Crystal record: Ga2In2Te5Se (P1)

This crystal was modelled from GaAlTe3 (Cc; itself a constructed crystal) by replacing 16.7% of the Te by Se in an ordered pattern, then replacing Al by In.

The geometry is from HSE06 (VASP, 450 eV cutoff). Values from r2SCAN (VASP), the machine-learned potential PET-OMat-S and PBEsol (VASP) follow a separate relaxation.

Computing times, on virtual CPUs of a shared Intel Xeon server
Method | k-points | One run
HSE06 (VASP) | 2×2×2 | 4.5 min on 8 CPUs
PBEsol (VASP) | 6×6×5 | 3.9 min on 4 CPUs
r2SCAN (VASP) | 6×6×5 | 4 min on 8 CPUs
PET-OMat-S | n/a | under 1 s on 1 CPU
One run is the wall time to compute the 10-atom cell from scratch, at fixed geometry with those k-points, plus any analysis of its bands, orbitals and charges, which differs between methods. Semilocal runs correct the energies, forces and stresses of HSE06 (VASP) for a coarse k-mesh, and a single run's time leaves them out.

Spin-orbit coupling is left out of the properties listed below, though the crystal holds Te. The HSE06 k-mesh is coarse, which can put its gap about 0.05 eV off.

The crystal is triclinic (P1). Its primitive cell in extended XYZ format, in Å:
10
Lattice="3.7706 -6.4392 -0.0363 3.7091 6.4039 -0.0878 -2.4424 -0.0177 6.9813" pbc="T T T"
In 2.717 -5.374 3.478
In 1.501 5.233 6.845
Ga 3.736 -3.211 -0.008
Ga 2.477 3.25 3.465
Se 5.078 -1.144 4.157
Te 6.089 1.009 0.583
Te 2.526 2.967 0.803
Te 1.353 -3.015 4.313
Te 1.488 1.121 4.508
Te 2.73 -1.103 1.045

In has 1 Se at 2.66 to 2.67 and 3 Te at 2.73 to 2.85 Å.

At 0 K, PET-OMat-S finds no imaginary vibration in a supercell of 80 atoms.

Property | HSE06 | r2SCAN | PET-OMat-S | PBEsol
Band gap (eV) | 1.37 | 0.96 | n/a | 0.47
Formation energy (eV/atom) | −0.462 | −0.464 | −0.361 | −0.303
Volume per atom (Å³) | 33.34 | 33.35 | 34.42 | 31.64
Bulk modulus (GPa) | n/a | n/a | 19 | n/a
Harmonic-mean electron mass (m_e) | 0.151 | 0.143 | n/a | 0.084
Harmonic-mean hole mass (m_e) | 0.28 | 0.26 | n/a | 0.15

In HSE06 the gap is direct; the valence edge is mainly Te p.